Relaxed point defects in Cu2CdGeTe2Se2 (C2)

Each is one defect in a periodic cell, named by the atoms that it adds and removes. Nearby atoms may have rearranged, and its site needn't be the most stable one. Unless it was free, the lattice is the bulk crystal's, which may come from another functional.

One interstitial C atom (CCd6Cu12Ge6Se12Te12, charge +1, atomic moments summing to 0.8 μB), loosely relaxed in r2SCAN+rVV10:
49
Lattice="-3.7469 8.93 -5.3154 3.7469 8.93 5.3154 5.3412 0 -10.6174" pbc="T T T"
C 1.722 10.443 -13.292
Cu 2.871 5.943 -12.067
Cu 2.501 11.657 -12.108
Te 1.071 7.565 -11.231
Cd 5.26 14.795 -10.681
Cd 5.314 8.872 -10.57
Te 3.16 4.597 -9.888
Te 3.162 10.536 -9.881
Cu 1.407 8.867 -9.083
Se 6.031 7.367 -8.49
Se -0.388 10.345 -8.482
Se 5.987 13.388 -8.513
Ge 4.037 12.085 -7.95
Ge 4.052 6.111 -7.947
Ge 3.936 0.28 -7.733
Se 2.072 7.351 -7.372
Se 2.053 13.36 -7.417
Cu 0.312 5.818 -6.829
Cu 6.631 8.897 -6.761
Cu 0.216 11.936 -6.816
Te -1.548 7.414 -6.119
Te 4.893 10.579 -5.994
Te 4.821 4.658 -5.921
Cd 2.819 8.839 -5.31
Cd 2.667 14.804 -5.268
Cd 2.691 2.957 -5.234
Te 0.695 10.589 -4.717
Te 0.539 4.612 -4.589
Te 7.022 7.706 -4.52
Se -2.866 10.029 -4.266
Cu -0.841 8.728 -4.017
Cu 5.265 6.023 -3.787
Cu 5.15 11.829 -3.791
Se 3.395 7.415 -3.173
Se 3.306 13.262 -3.205
Ge 1.371 0.152 -2.659
Ge 1.398 6.159 -2.668
Ge 1.294 12.029 -2.62
Se -0.627 7.383 -2.09
Se -0.789 13.16 -2.079
Se 5.65 10.387 -1.96
Cu 3.873 8.894 -1.371
Te 2.225 4.679 -0.687
Te 2.098 10.559 -0.637
Cd -0.091 3.242 -0.435
Te 4.264 7.54 0.746
Cu 2.439 11.939 1.469
Cu 2.502 5.876 1.582
Se 3.07 10.322 3.108

One interstitial Co atom (Cd6CoCu12Ge6Se12Te12, charge +3, atomic moments summing to 3.6 μB), loosely relaxed in r2SCAN+rVV10:
49
Lattice="-3.7469 8.93 -5.3154 3.7469 8.93 5.3154 5.3412 0 -10.6174" pbc="T T T"
Se 2.264 10.352 -13.866
Cu 2.893 5.98 -12.089
Cu 2.818 11.882 -12.125
Te 1.107 7.631 -11.324
Te 3.182 4.605 -9.958
Te 3.207 10.523 -10.013
Cu 1.399 8.948 -9.153
Se 5.961 7.367 -8.486
Se -0.399 10.377 -8.473
Se 6.105 13.38 -8.531
Ge 4.151 12.044 -8.146
Ge 4.008 0.179 -7.988
Ge 3.992 6.064 -7.957
Se 1.999 7.363 -7.467
Se 2.145 13.274 -7.394
Cu 0.222 5.923 -6.794
Cu 6.681 8.828 -6.75
Cu 0.252 11.904 -6.728
Te 4.798 10.546 -6.066
Te 4.783 4.57 -5.965
Te -1.598 7.546 -6.04
Cd 2.673 2.838 -5.312
Cd 2.674 8.71 -5.312
Co 2.674 12.012 -5.312
Cd 2.673 15.021 -5.313
Te 0.563 4.571 -4.661
Te 6.945 7.548 -4.584
Te 0.549 10.545 -4.558
Cu -1.334 8.827 -3.874
Cu 5.093 11.905 -3.894
Cu 5.126 5.922 -3.832
Se 3.349 7.362 -3.158
Se 3.201 13.276 -3.231
Ge 1.355 6.064 -2.669
Ge 1.338 0.178 -2.635
Ge 1.196 12.044 -2.48
Se 5.745 10.376 -2.151
Se -0.614 7.367 -2.139
Se -0.758 13.38 -2.094
Cu 3.946 8.948 -1.472
Te 2.164 4.606 -0.667
Te 2.139 10.524 -0.612
Cd 0.002 2.941 -0.004
Cd 0.003 8.797 -0.004
Cd 0.002 14.842 -0.003
Te 4.24 7.633 0.699
Cu 2.456 5.981 1.464
Cu 2.53 11.882 1.5
Se 3.082 10.352 3.241

One interstitial Co atom (Cd6CoCu12Ge6Se12Te12, charge +1, atomic moments summing to 1.9 μB), loosely relaxed in r2SCAN+rVV10:
49
Lattice="-3.7469 8.93 -5.3154 3.7469 8.93 5.3154 5.3412 0 -10.6174" pbc="T T T"
Se 2.271 10.396 -13.805
Cu 2.886 11.882 -12.041
Cu 2.829 5.958 -11.943
Te 0.933 7.598 -11.325
Cd 5.32 14.805 -10.593
Te 3.257 4.429 -9.923
Te 3.186 10.521 -9.914
Co 2.673 6.886 -9.391
Cu 1.248 8.957 -9.143
Se 6.209 7.386 -8.516
Se -0.481 10.458 -8.54
Se 5.983 13.384 -8.451
Ge 3.995 0.243 -8.037
Ge 4.255 6.129 -7.951
Ge 4.008 12.072 -7.962
Se 1.995 13.304 -7.443
Se 1.803 7.471 -7.33
Cu 0.033 5.953 -6.773
Cu 6.673 8.937 -6.77
Cu 0.189 11.885 -6.755
Te 4.852 4.626 -5.952
Te -1.683 7.632 -5.984
Te 4.824 10.537 -6.022
Cd 2.628 2.99 -5.368
Cd 2.684 8.911 -5.271
Cd 2.602 14.715 -5.293
Te 0.502 4.648 -4.633
Te 6.935 7.594 -4.622
Te 0.508 10.542 -4.618
Cu 5.055 11.84 -3.861
Cu 5.15 5.967 -3.798
Cu -1.292 8.919 -3.817
Se 3.317 7.396 -3.191
Se 3.295 13.301 -3.168
Ge 1.329 0.197 -2.673
Ge 1.322 6.133 -2.654
Ge 1.314 12.022 -2.64
Se -0.692 7.373 -2.094
Se 5.741 10.373 -2.107
Se -0.639 13.316 -2.087
Cu 3.91 8.949 -1.477
Te 2.187 4.649 -0.686
Te 2.135 10.574 -0.647
Cd 0.151 2.879 -0.065
Cd 0.021 8.841 0.013
Te 4.337 7.622 0.657
Cu 2.655 5.913 1.476
Cu 2.447 11.961 1.47
Se 3.098 10.403 3.17

One interstitial Co atom (Cd6CoCu12Ge6Se12Te12, charge -1), loosely relaxed in r2SCAN+rVV10:
49
Lattice="-3.7469 8.93 -5.3154 3.7469 8.93 5.3154 5.3412 0 -10.6174" pbc="T T T"
Se 2.527 10.448 -13.712
Cu 2.748 5.977 -12.106
Cu 3 11.991 -11.998
Te 1.014 7.744 -11.554
Cd 5.273 8.956 -10.689
Cd 5.37 2.882 -10.472
Te 3.146 4.569 -10.008
Te 3.172 10.598 -9.882
Cu 1.37 8.858 -9.285
Se 5.941 7.234 -8.758
Se -0.321 10.342 -8.455
Se 5.996 13.351 -8.519
Ge 3.981 0.567 -8.305
Ge 3.934 6.066 -8.021
Ge 4.021 12.093 -7.91
Se 1.958 7.372 -7.482
Se 2.051 13.413 -7.395
Cu 6.292 8.663 -7.025
Cu 0.2 5.874 -6.764
Cu 0.285 11.919 -6.772
Te 4.809 4.597 -6.023
Te -1.539 7.611 -5.981
Te 4.696 10.426 -5.915
Cd 2.547 8.681 -5.265
Cd 2.809 14.917 -5.29
Cd 2.719 2.94 -5.167
Co 7.002 10.025 -5.17
Te 6.834 7.519 -4.733
Te 0.518 4.578 -4.563
Te 0.624 10.609 -4.592
Cu 5.028 5.902 -3.848
Cu -1.12 8.913 -3.828
Cu 5.313 11.744 -3.806
Se 3.429 13.289 -3.228
Se 3.302 7.364 -3.104
Ge 1.31 0.269 -2.572
Ge 1.308 6.081 -2.584
Ge 1.423 12.101 -2.605
Se -0.679 7.35 -2.092
Se -0.545 13.408 -2.05
Se 5.711 10.402 -1.902
Cu 3.917 8.895 -1.363
Te 2.148 4.523 -0.67
Te 2.151 10.578 -0.6
Cd 0.034 14.948 0.045
Te 4.341 7.574 0.768
Cu 2.572 5.881 1.447
Cu 2.484 11.846 1.626
Se 2.853 10.26 3.395

One interstitial Co atom (Cd6CoCu12Ge6Se12Te12, atomic moments summing to 1.1 μB), loosely relaxed in r2SCAN+rVV10:
49
Lattice="-3.7469 8.93 -5.3154 3.7469 8.93 5.3154 5.3412 0 -10.6174" pbc="T T T"
Se 2.553 10.448 -13.727
Cu 2.788 5.98 -12.094
Cu 2.991 11.983 -11.99
Te 1.045 7.724 -11.486
Cd 5.284 8.95 -10.671
Cd 5.43 2.944 -10.463
Te 3.148 4.564 -9.997
Te 3.152 10.583 -9.879
Cu 1.342 8.883 -9.22
Se 5.944 7.257 -8.711
Se -0.402 10.358 -8.464
Se 5.99 13.36 -8.508
Ge 4.068 0.468 -8.215
Ge 3.953 6.058 -8.005
Ge 3.979 12.155 -7.98
Se 1.962 7.34 -7.484
Se 2.019 13.422 -7.391
Cu 6.337 8.694 -6.975
Cu 0.208 5.845 -6.76
Cu 0.256 11.916 -6.782
Te 4.798 4.578 -6.019
Te -1.522 7.579 -5.959
Te 4.651 10.486 -6.038
Cd 2.564 8.696 -5.288
Cd 2.782 14.918 -5.283
Cd 2.68 2.925 -5.237
Co 6.993 10.077 -5.073
Te 6.859 7.488 -4.697
Te 0.503 4.562 -4.558
Te 0.63 10.604 -4.614
Cu 5.015 5.893 -3.86
Cu 5.24 11.728 -3.852
Cu -1.102 8.912 -3.828
Se 3.405 13.292 -3.235
Se 3.302 7.371 -3.125
Ge 1.314 6.09 -2.602
Ge 1.411 12.088 -2.62
Ge 1.317 0.204 -2.545
Se -0.665 7.358 -2.089
Se -0.55 13.392 -2.06
Se 5.723 10.356 -1.991
Cu 3.914 8.894 -1.383
Te 2.182 4.582 -0.666
Te 2.147 10.576 -0.618
Cd 0.047 14.916 0.026
Te 4.318 7.599 0.768
Cu 2.568 5.905 1.474
Cu 2.446 11.85 1.604
Se 2.931 10.292 3.387

One interstitial Co atom (Cd6CoCu12Ge6Se12Te12, charge +2, atomic moments summing to 2.8 μB), loosely relaxed in r2SCAN+rVV10:
49
Lattice="-3.7469 8.93 -5.3154 3.7469 8.93 5.3154 5.3412 0 -10.6174" pbc="T T T"
Se 2.284 10.356 -13.872
Cu 2.898 5.97 -12.11
Cu 2.83 11.869 -12.117
Te 1.117 7.627 -11.342
Te 3.193 4.615 -9.964
Te 3.19 10.51 -10.005
Cu 1.369 8.939 -9.171
Se 5.953 7.369 -8.479
Se -0.422 10.365 -8.473
Se 6.085 13.356 -8.529
Ge 4.124 12.043 -8.141
Ge 4.025 0.183 -8.002
Ge 3.992 6.069 -7.95
Se 2.003 7.362 -7.486
Se 2.119 13.288 -7.405
Cu 0.241 5.931 -6.786
Cu 0.213 11.912 -6.751
Cu 6.669 8.831 -6.737
Te 4.8 4.565 -5.973
Te -1.593 7.537 -6.041
Te 4.751 10.546 -6.038
Cd 2.673 2.854 -5.313
Cd 2.673 8.66 -5.312
Co 2.673 12.108 -5.312
Cd 2.674 15.043 -5.313
Te 0.547 4.566 -4.652
Te 6.941 7.539 -4.583
Te 0.595 10.545 -4.587
Cu -1.323 8.831 -3.889
Cu 5.133 11.913 -3.873
Cu 5.108 5.931 -3.839
Se 3.227 13.289 -3.22
Se 3.344 7.361 -3.139
Ge 1.354 6.069 -2.674
Ge 1.321 0.182 -2.619
Ge 1.223 12.043 -2.485
Se 5.766 10.364 -2.152
Se -0.607 7.37 -2.146
Se -0.738 13.357 -2.097
Cu 3.975 8.939 -1.453
Te 2.153 4.615 -0.661
Te 2.155 10.512 -0.618
Cd 0.003 2.943 -0.004
Cd 0.003 8.805 -0.004
Cd 0.003 14.833 -0.004
Te 4.231 7.629 0.718
Cu 2.451 5.971 1.484
Cu 2.519 11.87 1.493
Se 3.062 10.356 3.247
